Relaxed point defects in Bi3O2Se3 (I4/mmm)

Each is one defect in a periodic cell, named by the atoms that it adds and removes. Nearby atoms may have rearranged, and its site needn't be the most stable one. Unless it was free, the lattice is the bulk crystal's, which may come from another functional.

Bi in place of one Se atom (Bi49O32Se47, charge +3), loosely relaxed in r2SCAN+rVV10:
128
Lattice="8.0349 -8.0349 0 8.0349 8.0349 0 6.0262 2.0087 22.3652" pbc="T T T"
Se 5.999 2.063 1.147
Se 14.032 2.064 1.147
Se 6.005 -1.975 1.177
Se 13.995 -1.988 1.247
Se 10.033 2.042 1.171
Se 10.014 6.07 1.182
Se 10.041 -5.925 1.265
Se 10.016 -1.965 1.426
Bi 12.031 4.059 2.629
Bi 7.992 -3.991 2.731
Bi 4.03 0.03 2.663
Bi 7.987 0.072 2.699
Bi 12.051 0.064 2.727
Bi 16.033 0.061 2.7
Bi 8.034 4.028 2.658
Bi 12.05 -3.988 2.769
O 1.977 0.067 3.849
O 7.989 6.078 3.838
O 8.002 -5.992 3.904
O 5.991 -3.984 3.901
O 4.005 -1.959 3.853
O 8.007 -1.964 3.905
O 6.008 0.041 3.889
O 10.021 0.046 3.914
O 14.05 0.05 3.911
O 4.019 2.028 3.916
O 8.016 2.045 3.879
O 12.039 2.06 3.886
O 6.031 4.038 3.929
O 10.015 4.05 3.865
O 10.02 -3.989 3.965
O 12.047 -1.964 3.951
Bi 6.006 -1.973 5.141
Bi 10.03 2.047 5.14
Bi 10.024 6.067 5.096
Bi 10.03 -5.992 5.162
Bi 10.02 -1.961 5.162
Bi 14.054 -1.973 5.16
Bi 6.005 2.053 5.169
Bi 14.028 2.064 5.164
Se 8.008 -3.989 6.586
Se 12.044 -3.988 6.596
Se 3.993 0.018 6.562
Se 8.017 0.04 6.576
Se 12.044 0.046 6.585
Se 16.061 0.033 6.568
Se 8.04 4.062 6.564
Se 12.02 4.073 6.56
Bi 8.026 -4.006 9.229
Bi 12.048 -4.007 9.239
Bi 4.005 0.018 9.207
Bi 8.029 0.023 9.216
Bi 12.047 0.023 9.228
Bi 16.065 0.016 9.214
Bi 8.033 4.038 9.21
Bi 12.04 4.035 9.206
Se 10.04 -6.025 9.781
Se 6.02 -2 9.767
Se 10.038 -2.001 9.768
Se 14.058 -2.005 9.777
Se 6.025 2.014 9.768
Se 10.039 2.017 9.768
Se 14.056 2.016 9.772
Se 10.043 6.029 9.789
Se 8.038 -0.008 12.634
Se 16.078 -0.012 12.644
Se 8.042 4.013 12.649
Se 12.056 8.027 12.649
Se 12.055 -4.025 12.682
Se 12.061 -0.008 12.657
Se 12.06 4.011 12.677
Se 16.077 4.011 12.655
Bi 10.046 -2.023 13.104
Bi 14.074 -2.033 13.116
Bi 6.035 1.992 13.104
Bi 10.051 1.986 13.101
Bi 14.075 1.989 13.09
Bi 18.083 1.988 13.117
Bi 10.051 6.002 13.134
Bi 14.076 6.006 13.101
Se 10.036 -2.025 15.787
Se 14.079 -2.042 15.8
Se 14.113 1.94 15.777
Se 6.039 1.971 15.782
Se 10.055 1.958 15.779
Se 18.089 1.97 15.801
Se 10.082 5.963 15.809
Se 14.095 5.995 15.777
Bi 12.14 3.903 17.042
Bi 12.059 -4.041 17.07
Bi 12.081 -0.044 17.135
Bi 16.091 3.958 17.14
Bi 8.041 -0.034 17.196
Bi 8.042 3.979 17.197
Bi 12.083 8.003 17.182
Bi 16.137 -0.089 17.291
O 12.197 5.933 18.349
O 14.046 -4.076 18.437
O 12.006 -2.042 18.399
O 12.093 1.95 18.447
O 20.128 2.003 18.428
O 10.114 3.857 18.362
O 18.089 4.041 18.409
O 16.106 -2.105 18.526
O 14.08 -0.051 18.47
O 18.159 -0.056 18.529
O 10.055 -0.013 18.466
O 8.019 2.004 18.502
O 16.099 1.962 18.462
O 14.101 3.953 18.454
O 16.058 5.996 18.46
O 14.042 8.028 18.505
Bi 10.29 5.768 19.468
Bi 13.903 -2.1 19.58
Bi 6.038 1.971 19.602
Bi 14.046 1.997 19.625
Bi 18.153 2.133 19.572
Bi 10.035 -2.034 19.7
Bi 10.113 1.9 19.652
Bi 14.145 5.921 19.658
Se 12.053 -4.037 21.166
Se 8.014 -0.001 21.202
Se 12.162 -0.033 21.204
Se 16.094 3.894 21.194
Se 12.075 3.964 21.168
Se 16.136 -3.241 21.434
Bi 16.423 -0.368 21.371
Se 19.343 -0.081 21.419

Bi in place of one Se atom (Bi49O32Se47, charge -1), relaxed in r2SCAN+rVV10:
128
Lattice="8.0349 -8.0349 0 8.0349 8.0349 0 6.0262 2.0087 22.3652" pbc="T T T"
Se 10.042 -6.029 1.182
Se 6.023 -2.009 1.182
Se 10.045 -2.008 1.183
Se 14.067 -2.004 1.182
Se 6.026 2.011 1.181
Se 10.044 2.014 1.182
Se 14.063 2.009 1.182
Se 10.043 6.03 1.177
Bi 8.035 -4.014 2.592
Bi 12.053 -4.016 2.593
Bi 4.019 0.002 2.592
Bi 8.035 0.002 2.606
Bi 12.052 0.002 2.593
Bi 16.07 0.002 2.594
Bi 8.035 4.018 2.59
Bi 12.052 4.019 2.591
O 8.036 -6.01 3.805
O 6.026 -4.012 3.83
O 10.045 -4.012 3.83
O 4.023 -2.008 3.818
O 8.035 -2.007 3.827
O 12.048 -2.008 3.818
O 2.023 0.001 3.816
O 6.028 0.001 3.841
O 10.043 0.001 3.84
O 14.047 0.002 3.817
O 4.023 2.011 3.818
O 8.035 2.01 3.827
O 12.048 2.011 3.818
O 6.025 4.015 3.83
O 10.044 4.015 3.83
O 8.036 6.015 3.804
Bi 10.046 -6.021 5.058
Bi 6.023 -2.01 5.068
Bi 10.045 -2.009 5.068
Bi 14.058 -2.01 5.058
Bi 6.024 2.013 5.068
Bi 10.045 2.013 5.068
Bi 14.058 2.015 5.058
Bi 10.046 6.025 5.057
Se 16.071 0.003 6.368
Se 8.036 -4.018 6.526
Se 12.052 -4.015 6.514
Se 4.019 0.003 6.523
Se 8.036 0.001 6.531
Se 12.053 0.003 6.522
Se 8.033 4.025 6.526
Se 12.052 4.019 6.514
Bi 16.071 -0.001 9.027
Bi 8.037 -4.028 9.18
Bi 12.054 -4.018 9.174
Bi 4.026 0.001 9.176
Bi 8.037 -0.001 9.184
Bi 12.048 0 9.175
Bi 8.037 4.03 9.18
Bi 12.055 4.019 9.174
Se 10.05 -6.04 9.638
Se 14.056 -2 9.644
Se 14.057 1.993 9.642
Se 10.051 6.037 9.641
Se 6.037 -2.019 9.707
Se 10.038 -2.02 9.706
Se 6.039 2.014 9.704
Se 10.037 2.015 9.704
Bi 16.069 -0.002 12.237
Se 12.056 -4.015 12.491
Se 12.056 4.019 12.491
Se 8.038 0.002 12.634
Se 12.026 0 12.609
Se 8.041 4.048 12.613
Se 16.073 3.987 12.613
Se 12.083 8.035 12.609
Bi 10.056 -2.042 13.169
Bi 6.019 2.042 13.166
Bi 10.056 2.041 13.166
Bi 14.055 5.992 13.168
Bi 14.044 -2 13.273
Bi 14.042 1.996 13.273
Bi 18.104 1.997 13.273
Bi 10.068 6.035 13.275
Se 10.058 -2.028 15.833
Se 6.013 2.028 15.829
Se 10.059 2.026 15.828
Se 14.051 6.007 15.831
Se 14.09 -1.983 15.926
Se 14.088 1.979 15.926
Se 18.051 1.979 15.926
Se 10.014 6.051 15.928
Bi 12.053 -4.02 17.322
Bi 8.036 -0.002 17.305
Bi 12.058 -0.002 17.324
Bi 16.07 -0.003 17.324
Bi 8.036 4.018 17.323
Bi 12.053 4.015 17.321
Bi 16.071 4.012 17.323
Bi 12.048 8.032 17.323
O 8.035 1.999 18.539
O 16.071 6.032 18.539
O 14.06 -4.025 18.568
O 12.048 -2.011 18.554
O 16.071 -2.023 18.579
O 10.038 -0.002 18.552
O 14.045 -0.003 18.59
O 18.097 -0.003 18.59
O 12.048 2.007 18.554
O 16.071 2.018 18.578
O 20.094 2.007 18.554
O 10.047 4.01 18.567
O 14.06 4.019 18.567
O 18.081 4.019 18.567
O 12.059 6.024 18.554
O 14.069 8.033 18.552
Bi 10.044 -2.01 19.782
Bi 14.062 -2.011 19.796
Bi 6.027 2.005 19.782
Bi 10.045 2.005 19.782
Bi 14.062 2.007 19.796
Bi 18.079 2.006 19.795
Bi 10.044 6.024 19.795
Bi 14.063 6.025 19.782
Se 12.052 -4.018 21.207
Se 8.039 -0.005 21.202
Se 12.054 -0.002 21.208
Se 16.07 -0.001 21.208
Se 8.036 4.016 21.208
Se 12.054 4.014 21.207
Se 16.07 4.014 21.208
Se 12.052 8.032 21.208

Bi in place of one Se atom (Bi49O32Se47, charge +2, atomic moments summing to 0.7 μB), relaxed in r2SCAN+rVV10:
128
Lattice="8.0349 -8.0349 0 8.0349 8.0349 0 6.0262 2.0087 22.3652" pbc="T T T"
Se 10.023 -6.022 1.166
Se 6.001 -2.003 1.183
Se 14.018 -2.005 1.221
Se 5.983 2.01 1.152
Se 10.024 2.011 1.167
Se 14.018 2.015 1.151
Se 10.016 6.029 1.181
Se 10 -2.007 1.397
Bi 3.98 0.01 2.621
Bi 16.064 0.04 2.644
Bi 8.03 3.986 2.646
Bi 12.015 4.016 2.621
Bi 7.973 -4.027 2.679
Bi 12.039 -4.021 2.709
Bi 7.974 0.019 2.679
Bi 12.038 0.01 2.708
O 3.991 -2.005 3.843
O 7.992 6.03 3.826
O 8.007 -6.025 3.868
O 5.998 -4.02 3.873
O 10.015 -4.031 3.908
O 7.999 -2.004 3.881
O 12.04 -2.005 3.919
O 1.972 0.011 3.855
O 5.998 0.011 3.874
O 10.015 0.022 3.908
O 14.041 0.019 3.889
O 3.996 2.001 3.874
O 8.007 2.016 3.869
O 12.031 2.025 3.874
O 6.006 4.006 3.89
O 10.008 4.013 3.856
Bi 10.019 -6.016 5.131
Bi 5.986 -2.004 5.111
Bi 10.009 -2.004 5.13
Bi 14.054 -2.004 5.119
Bi 5.989 2.012 5.134
Bi 10.019 2.007 5.131
Bi 14.025 2.014 5.133
Bi 10.013 6.031 5.087
Se 8.008 -4.015 6.562
Se 12.028 -4.017 6.569
Se 3.987 -0.01 6.551
Se 8.009 0.006 6.561
Se 12.03 0.011 6.567
Se 16.054 0.004 6.555
Se 8.019 4.025 6.554
Se 12.025 4.032 6.552
Bi 8.028 -4.015 9.203
Bi 12.038 -4.019 9.209
Bi 4.001 -0.005 9.195
Bi 8.026 -0.001 9.203
Bi 12.039 0.002 9.207
Bi 16.063 -0.003 9.197
Bi 8.026 4.021 9.194
Bi 12.038 4.024 9.193
Se 10.036 -6.028 9.766
Se 6.017 -2.01 9.76
Se 10.038 -2.009 9.758
Se 14.057 -2.011 9.759
Se 6.018 2.006 9.756
Se 10.037 2.011 9.756
Se 14.056 2.011 9.757
Se 10.035 6.023 9.774
Se 8.037 0.004 12.635
Se 12.061 0.004 12.635
Se 16.075 0.004 12.641
Se 12.054 8.038 12.634
Se 12.054 -4.013 12.659
Se 8.039 4.018 12.652
Se 12.056 4.02 12.656
Se 16.077 4.024 12.659
Bi 10.052 -1.993 13.141
Bi 14.077 -2.007 13.134
Bi 6.032 2.002 13.142
Bi 10.051 1.996 13.141
Bi 14.077 2.009 13.134
Bi 14.067 6.034 13.142
Bi 18.084 2.008 13.153
Bi 10.049 6.027 13.151
Se 10.08 -1.967 15.805
Se 14.11 -2.01 15.801
Se 6.031 1.983 15.805
Se 10.073 1.968 15.804
Se 14.111 2.001 15.801
Se 18.098 2.037 15.815
Se 10.065 5.994 15.814
Se 14.061 6.048 15.806
Bi 12.111 -3.99 17.135
Bi 12.111 3.979 17.135
Bi 8.047 -0.006 17.239
Bi 12.134 -0.004 17.234
Bi 8.058 3.98 17.16
Bi 16.094 4.046 17.159
Bi 16.151 -0.006 17.295
Bi 12.05 8.03 17.298
O 16.108 -2.092 18.443
O 16.108 2.084 18.443
O 20.119 2.063 18.448
O 10.08 3.878 18.414
O 18.115 4.148 18.413
O 12.084 5.963 18.448
O 14.091 -4.056 18.473
O 12.13 -2.006 18.481
O 10.086 -0.005 18.479
O 14.162 -0.005 18.54
O 8.028 1.98 18.512
O 12.129 1.998 18.48
O 14.091 4.047 18.472
O 16.063 6.046 18.513
O 14.026 8.029 18.527
O 18.094 -0.005 18.607
Bi 18.159 2.248 19.598
Bi 10.124 5.775 19.599
Bi 14.074 -2.094 19.656
Bi 10.088 -1.96 19.725
Bi 10.086 1.95 19.725
Bi 6.084 2.028 19.691
Bi 14.074 2.085 19.655
Bi 14.118 5.996 19.691
Se 12.08 -3.998 21.173
Se 8.028 -0.005 21.204
Se 12.235 0.001 21.212
Se 8.061 3.986 21.187
Se 12.078 3.985 21.174
Se 16.096 4.039 21.188
Bi 16.473 -0.005 21.291
Se 19.378 -0.006 21.38

O in place of one Bi atom (Bi47O33Se48, charge +1), loosely relaxed in r2SCAN+rVV10:
128
Lattice="8.0349 -8.0349 0 8.0349 8.0349 0 6.0262 2.0087 22.3652" pbc="T T T"
Se 14.515 1.656 0.879
Se 9.335 6.474 0.931
Se 6.044 -2.011 1.131
Se 10.084 -2.006 1.132
Se 6.078 1.989 1.125
Se 10.104 1.978 1.116
Se 6.807 6.344 1.054
Se 8.78 -6.908 1.494
Bi 8.096 -0.003 2.59
O 15.994 0.199 2.617
Bi 12.106 -4.015 2.688
Bi 8.052 -3.9 2.747
Bi 4.099 0.018 2.715
Bi 12.09 0.001 2.737
Bi 8.068 3.892 2.728
Bi 12.078 4.023 2.696
O 5.984 -3.961 3.827
O 10.15 -3.986 3.808
O 12.131 -2.057 3.798
O 4.011 -2.025 3.784
O 12.09 2.05 3.799
O 4.051 2.056 3.796
O 6.028 3.968 3.825
O 10.128 3.988 3.835
O 8.066 -1.999 3.902
O 5.979 -0.002 3.853
O 10.169 -0.016 3.853
O 8.072 1.959 3.897
O 8.061 5.793 3.923
O 2.291 0.045 3.992
O 8.057 -5.64 4.114
O 13.825 0.014 4.083
Bi 9.985 6.111 5.027
Bi 10.026 -6.05 5.099
Bi 14.191 -1.954 5.066
Bi 14.151 1.973 5.114
Bi 6.005 -2.015 5.163
Bi 10.129 -2.028 5.157
Bi 6.03 2.016 5.161
Bi 10.125 2.019 5.157
Se 12.092 -4.006 6.539
Se 8.063 -0.004 6.5
Se 16.095 0.027 6.516
Se 12.057 4.044 6.536
Se 8.059 -3.889 6.636
Se 4.095 0.005 6.61
Se 12.01 -0.006 6.629
Se 8.072 3.93 6.582
Bi 12.063 -4.006 9.189
Bi 4.037 0.014 9.248
Bi 8.043 0.007 9.157
Bi 16.08 0.016 9.199
Bi 8.043 4.012 9.223
Bi 12.059 4.03 9.184
Bi 8.042 -3.971 9.267
Bi 12.043 0.014 9.266
Se 10.045 -6.012 9.734
Se 14.071 -1.996 9.742
Se 14.069 2.022 9.738
Se 10.044 6.038 9.742
Se 6.027 -1.992 9.795
Se 10.049 -1.994 9.804
Se 6.034 2.022 9.769
Se 10.041 2.019 9.782
Se 12.047 -4.001 12.632
Se 8.031 0.013 12.621
Se 16.066 0.012 12.595
Se 8.031 4.028 12.647
Se 12.05 4.028 12.627
Se 12.048 0.014 12.666
Se 16.067 4.031 12.671
Se 12.05 8.044 12.655
Bi 6.022 2.017 13.144
Bi 18.075 2.014 13.149
Bi 10.034 -1.999 13.174
Bi 14.057 -2.001 13.155
Bi 10.033 2.019 13.166
Bi 14.059 2.015 13.151
Bi 10.039 6.026 13.16
Bi 14.058 6.029 13.166
Se 10.028 -2.004 15.824
Se 14.058 -1.981 15.817
Se 6.015 2.012 15.798
Se 10.033 2.008 15.821
Se 14.062 1.996 15.821
Se 18.063 1.999 15.805
Se 10.033 6.015 15.816
Se 14.05 5.991 15.821
Bi 12.034 -4.022 17.217
Bi 7.994 -0.015 17.242
Bi 16.059 0.011 17.244
Bi 8.015 4.005 17.176
Bi 12.044 3.99 17.221
Bi 16.057 4.003 17.215
Bi 12.047 -0.009 17.284
Bi 12.047 8.036 17.291
O 14.044 -4.011 18.429
O 8.004 2.011 18.434
O 20.065 2.019 18.448
O 12.006 -2.012 18.485
O 16.093 -2.012 18.465
O 9.982 0.01 18.529
O 14.069 0.01 18.487
O 11.997 2.013 18.516
O 16.111 2.005 18.49
O 10.023 4.004 18.475
O 14.055 3.989 18.471
O 18.082 4.017 18.5
O 12.012 5.99 18.503
O 16.059 6.011 18.478
O 14.049 8.012 18.485
O 18.1 -0.027 18.554
Bi 10.04 -2.004 19.643
Bi 14.153 -2.051 19.744
Bi 18.053 2.01 19.68
Bi 6.078 2.103 19.655
Bi 10.005 2.077 19.716
Bi 9.974 5.944 19.703
Bi 14.022 5.954 19.659
Bi 14.038 1.981 19.752
Se 12.048 -3.91 21.066
Se 16.037 3.976 21.149
Se 7.952 -0.051 21.199
Se 12.066 0.001 21.163
Se 16.056 -0.004 21.163
Se 12.057 3.97 21.154
Se 7.887 3.978 21.29
Se 12.125 8.008 21.284

O in place of one Bi atom (Bi47O33Se48, charge -1), loosely relaxed in r2SCAN+rVV10:
128
Lattice="8.0349 -8.0349 0 8.0349 8.0349 0 6.0262 2.0087 22.3652" pbc="T T T"
Se 6.036 -2.029 1.134
Se 10.065 -1.982 1.138
Se 14.525 -1.229 1.099
Se 14.525 1.227 1.1
Se 6.04 2.025 1.133
Se 10.068 1.977 1.138
Se 10.076 -6.037 1.204
Se 10.079 6.032 1.203
Bi 11.985 -4.087 2.549
Bi 11.983 4.086 2.549
Bi 3.894 0 2.557
Bi 7.979 -0.003 2.586
Bi 11.944 -0.003 2.619
Bi 8.068 -4.01 2.65
Bi 8.068 4.006 2.651
O 15.068 0.003 2.883
O 5.984 -3.989 3.807
O 10.082 -3.98 3.783
O 3.998 -2.051 3.78
O 8.029 -2.045 3.817
O 12.033 -1.984 3.828
O 6.018 -0.002 3.827
O 10.011 -0.003 3.836
O 8.03 2.041 3.817
O 12.032 1.98 3.828
O 4 2.051 3.78
O 5.988 3.987 3.808
O 10.081 3.977 3.783
O 2.154 0.001 3.931
O 14.032 -0.001 3.904
O 8.025 -5.745 3.993
O 8.026 5.748 3.989
Bi 9.958 -6.11 5.029
Bi 5.986 -1.998 5.042
Bi 5.987 1.994 5.041
Bi 9.957 6.111 5.029
Bi 14.111 -2.148 5.067
Bi 10.091 -2.017 5.07
Bi 10.091 2.012 5.068
Bi 14.106 2.147 5.066
Se 12.031 -4.026 6.538
Se 8.023 0.003 6.514
Se 12.044 0 6.519
Se 16.062 0 6.503
Se 12.03 4.023 6.536
Se 8.003 -3.968 6.611
Se 4.055 -0.001 6.574
Se 8.004 3.963 6.612
Bi 8.028 -0.001 9.144
Bi 8.026 -4.007 9.234
Bi 12.053 -4.018 9.178
Bi 4.028 0 9.204
Bi 12.053 -0.001 9.156
Bi 16.09 0 9.151
Bi 8.026 3.994 9.237
Bi 12.055 4.004 9.178
Se 10.043 -6.032 9.746
Se 14.062 -2.006 9.735
Se 14.063 1.995 9.739
Se 10.044 6.019 9.746
Se 6.021 -2.008 9.786
Se 10.047 -2.003 9.756
Se 6.022 1.998 9.788
Se 10.048 1.993 9.756
Se 12.052 -4.016 12.642
Se 8.036 0.001 12.642
Se 12.051 -0.001 12.629
Se 16.07 0.001 12.636
Se 12.053 4.019 12.638
Se 8.038 4.016 12.676
Se 16.067 4.022 12.676
Se 12.052 8.037 12.658
Bi 10.05 -2.011 13.187
Bi 14.056 -2.011 13.179
Bi 6.027 2.01 13.184
Bi 10.051 2.008 13.186
Bi 14.053 2.007 13.179
Bi 18.076 2.01 13.177
Bi 10.048 6.026 13.184
Bi 14.056 6.027 13.189
Se 10.043 -2.006 15.833
Se 14.054 -2.01 15.829
Se 6.03 2.004 15.832
Se 10.057 1.999 15.835
Se 14.042 2.005 15.831
Se 18.065 2.006 15.828
Se 10.041 6.026 15.834
Se 14.056 6.029 15.835
Bi 12.039 -4.009 17.295
Bi 8.023 0.018 17.302
Bi 12.047 -0.008 17.307
Bi 16.06 0.005 17.295
Bi 8.023 3.996 17.299
Bi 12.047 4.024 17.307
Bi 16.06 4.012 17.292
Bi 12.039 8.023 17.297
O 14.07 -4.03 18.519
O 12.05 -2.026 18.529
O 16.057 -2.018 18.528
O 10.038 -0.017 18.546
O 14.053 -0.026 18.543
O 18.055 -0.007 18.508
O 8.051 2.008 18.523
O 12.043 2.009 18.515
O 16.023 2.009 18.497
O 20.085 2.009 18.49
O 10.037 4.032 18.544
O 14.053 4.041 18.543
O 18.056 4.021 18.506
O 12.049 6.039 18.531
O 16.058 6.031 18.529
O 14.07 8.044 18.52
Bi 10.003 -1.999 19.761
Bi 14.053 -2.025 19.762
Bi 5.963 2.008 19.771
Bi 10.032 2.007 19.782
Bi 14.055 2.008 19.765
Bi 18.09 2.008 19.759
Bi 10.002 6.014 19.763
Bi 14.052 6.041 19.763
Se 11.987 -4.101 21.208
Se 8.079 -0.026 21.221
Se 12.056 -0.022 21.162
Se 16.043 0.018 21.165
Se 8.074 4.037 21.223
Se 12.056 4.032 21.161
Se 16.047 4 21.165
Se 11.987 8.125 21.209

O in place of one Bi atom (Bi47O33Se48, charge -3), loosely relaxed in r2SCAN+rVV10:
128
Lattice="8.0349 -8.0349 0 8.0349 8.0349 0 6.0262 2.0087 22.3652" pbc="T T T"
Se 10.047 -6.023 1.162
Se 6.021 -2.006 1.162
Se 10.041 -2.013 1.156
Se 14.059 -2.009 1.156
Se 6.019 2.011 1.158
Se 10.042 2.016 1.155
Se 14.059 2.012 1.159
Se 10.046 6.027 1.16
Bi 8.033 -4.012 2.643
Bi 12.055 -4.012 2.65
Bi 4.026 0 2.64
Bi 12.039 0.001 2.627
Bi 16.077 0.007 2.588
Bi 8.034 4.011 2.629
Bi 12.053 4.019 2.649
Bi 8.035 0.002 2.656
O 8.038 -6.041 3.828
O 4.043 -2.004 3.836
O 8.039 -2.01 3.848
O 12.024 -2.002 3.827
O 2 0.002 3.839
O 14.058 0.002 3.808
O 4.037 2.008 3.841
O 8.039 2.013 3.847
O 12.028 2.005 3.831
O 6.033 4.003 3.843
O 10.037 4.003 3.846
O 8.039 6.034 3.799
O 6.032 -4.003 3.852
O 10.038 -4.005 3.856
O 6.028 0.004 3.863
O 10.042 0.004 3.863
Bi 6 -2.036 5.1
Bi 10.069 -2.032 5.095
Bi 14.122 -1.947 5.135
Bi 6.002 2.038 5.096
Bi 10.069 2.035 5.09
Bi 14.103 1.956 5.145
Bi 9.993 6.069 5.144
Bi 10.014 -6.059 5.154
Se 8.035 -4.078 6.543
Se 3.981 -0.003 6.54
Se 8.036 0.008 6.541
Se 12.118 -0.005 6.536
Se 16.05 -0.026 6.454
Se 8.032 4.095 6.532
Se 12.049 -4.021 6.598
Se 12.055 4.022 6.599
O 15.842 -0.208 8.142
Bi 8.042 -4.172 9.218
Bi 3.895 0.012 9.216
Bi 8.052 0.02 9.202
Bi 12.244 0.01 9.21
Bi 8.038 4.253 9.205
Bi 12.029 -4.04 9.323
Bi 12.06 4.024 9.323
Se 10.006 -6.09 9.815
Se 6.058 -2.014 9.772
Se 10.038 -2.014 9.765
Se 6.062 2.04 9.765
Se 10.03 2.037 9.765
Se 14.024 -2.016 9.93
Se 14.085 1.991 9.869
Se 10.056 6.069 9.859
Se 16.063 -0.004 12.483
Se 12.038 -4.029 12.706
Se 8.038 0.004 12.681
Se 12.037 0.002 12.671
Se 8.034 4.029 12.667
Se 12.055 4.023 12.699
Se 16.069 4.013 12.677
Se 12.069 8.041 12.673
Bi 10.04 -2.016 13.134
Bi 14.076 -1.988 13.085
Bi 6.03 2.02 13.136
Bi 10.041 2.021 13.13
Bi 14.08 1.984 13.079
Bi 18.05 1.98 13.084
Bi 14.065 6.021 13.138
Bi 10.021 6.053 13.081
Se 10.045 -2.013 15.81
Se 14.07 -2.002 15.809
Se 6.024 2.009 15.811
Se 10.042 2.012 15.806
Se 14.072 1.988 15.798
Se 18.063 1.989 15.794
Se 10.031 6.041 15.795
Se 14.062 6.021 15.811
Bi 16.067 -0.005 17.248
Bi 12.056 -4.017 17.259
Bi 8.037 -0.003 17.268
Bi 12.072 -0.004 17.258
Bi 8.034 4.034 17.258
Bi 12.052 4.013 17.258
Bi 16.07 3.996 17.259
Bi 12.035 8.031 17.26
O 14.059 -4.021 18.517
O 12.051 -2.013 18.503
O 16.07 -2.015 18.511
O 10.042 -0.003 18.516
O 14.055 -0.004 18.523
O 18.083 -0.003 18.521
O 8.034 2.007 18.502
O 12.051 2.008 18.501
O 16.071 2.008 18.507
O 20.088 2.007 18.501
O 10.045 4.016 18.515
O 14.059 4.014 18.514
O 18.079 4.014 18.514
O 12.052 6.022 18.501
O 16.07 6.023 18.5
O 14.062 8.032 18.515
Bi 10.042 -2.012 19.738
Bi 14.06 -2.011 19.746
Bi 6.027 2.004 19.735
Bi 10.044 2.005 19.738
Bi 14.06 2.006 19.746
Bi 18.079 2.006 19.742
Bi 10.045 6.022 19.743
Bi 14.063 6.022 19.737
Se 12.051 -4.018 21.178
Se 8.036 -0.004 21.18
Se 12.053 0.001 21.179
Se 16.066 0 21.175
Se 8.035 4.016 21.181
Se 12.054 4.01 21.176
Se 16.064 4.01 21.174
Se 12.047 8.028 21.175

O in place of one Bi atom (Bi47O33Se48, charge -2, atomic moments summing to 0.7 μB), loosely relaxed in r2SCAN+rVV10:
128
Lattice="8.0349 -8.0349 0 8.0349 8.0349 0 6.0262 2.0087 22.3652" pbc="T T T"
Se 10.041 -6.014 1.168
Se 6.018 -1.992 1.173
Se 10.05 -1.998 1.171
Se 14.064 -2.014 1.162
Se 6.015 1.993 1.17
Se 10.054 2.001 1.168
Se 14.064 2.019 1.168
Se 10.043 6.022 1.169
Bi 8.03 -4.001 2.626
Bi 12.057 -4.011 2.595
Bi 3.998 -0.005 2.641
Bi 8.034 0.002 2.645
Bi 12.075 0.005 2.635
Bi 16.075 0.009 2.632
Bi 8.042 4.001 2.611
Bi 12.052 4.022 2.611
O 8.038 -6.012 3.84
O 10.051 -3.997 3.845
O 4.021 -2.012 3.834
O 12.058 -2.014 3.83
O 4.009 2.022 3.837
O 12.063 2.016 3.838
O 6.023 3.998 3.836
O 10.045 3.992 3.837
O 8.033 6.005 3.812
O 6.023 -3.999 3.85
O 8.037 -2.004 3.852
O 1.973 0.005 3.881
O 6.011 0.007 3.857
O 10.06 0.004 3.855
O 14.093 0 3.872
O 8.033 2.008 3.85
Bi 10.071 -5.96 5.102
Bi 14.062 -2.053 5.09
Bi 6.001 -2.017 5.112
Bi 10.06 -2.005 5.107
Bi 6.013 2.013 5.104
Bi 10.066 2.018 5.103
Bi 14.061 2.046 5.117
Bi 10.023 5.997 5.116
Se 8.037 -4.034 6.537
Se 3.964 0 6.539
Se 8.034 0.01 6.537
Se 12.113 -0.002 6.54
Se 16.087 -0.036 6.528
Se 8.036 4.046 6.53
Se 12.047 -4.007 6.581
Se 12.054 4.02 6.587
O 15.985 -0.284 8.211
Bi 8.031 -4.161 9.219
Bi 3.902 0.01 9.221
Bi 8.033 0.018 9.205
Bi 12.173 0.017 9.222
Bi 8.031 4.23 9.213
Bi 12.032 -4.022 9.317
Bi 12.063 4.021 9.321
Se 10.013 -2.01 9.749
Se 6.055 2.038 9.745
Se 10.012 -6.083 9.785
Se 6.052 -2.009 9.751
Se 14.023 -1.978 9.838
Se 10.006 2.04 9.751
Se 14.077 1.969 9.804
Se 10.062 6.068 9.84
Se 16.064 0.004 12.472
Se 12.042 -4.016 12.674
Se 8.031 0.01 12.657
Se 12.03 0.011 12.657
Se 8.031 4.032 12.652
Se 12.051 4.025 12.678
Se 16.065 4.02 12.66
Se 12.069 8.042 12.657
Bi 10.042 -2.011 13.146
Bi 14.075 -1.976 13.096
Bi 6.022 2.022 13.145
Bi 10.042 2.023 13.145
Bi 14.078 1.982 13.091
Bi 18.053 1.98 13.093
Bi 14.057 6.023 13.147
Bi 10.02 6.06 13.093
Se 10.043 -2.015 15.812
Se 14.07 -1.999 15.8
Se 6.028 2.008 15.812
Se 10.042 2.009 15.811
Se 14.074 1.988 15.795
Se 18.063 1.991 15.794
Se 10.03 6.039 15.795
Se 14.062 6.021 15.813
Bi 12.053 -4.023 17.265
Bi 8.037 -0.004 17.274
Bi 12.069 -0.005 17.264
Bi 16.069 -0.006 17.255
Bi 8.036 4.027 17.264
Bi 12.053 4.012 17.264
Bi 16.07 3.997 17.264
Bi 12.037 8.03 17.264
O 14.058 -4.022 18.52
O 12.053 -2.015 18.506
O 16.069 -2.016 18.512
O 10.043 -0.005 18.522
O 14.055 -0.005 18.526
O 18.081 -0.005 18.523
O 8.035 2.006 18.508
O 12.053 2.006 18.505
O 16.069 2.007 18.511
O 20.086 2.006 18.505
O 10.045 4.014 18.519
O 14.058 4.012 18.52
O 18.079 4.011 18.519
O 12.052 6.021 18.505
O 16.07 6.021 18.508
O 14.061 8.03 18.52
Bi 10.043 -2.014 19.742
Bi 14.06 -2.017 19.746
Bi 6.026 2.002 19.741
Bi 10.045 2.003 19.742
Bi 14.06 2.004 19.747
Bi 18.077 2.004 19.746
Bi 10.043 6.02 19.745
Bi 14.061 6.024 19.74
Se 12.051 -4.023 21.187
Se 8.037 -0.004 21.188
Se 12.054 -0.004 21.191
Se 16.069 -0.005 21.19
Se 8.034 4.012 21.187
Se 12.051 4.012 21.189
Se 16.069 4.012 21.187
Se 12.049 8.03 21.182
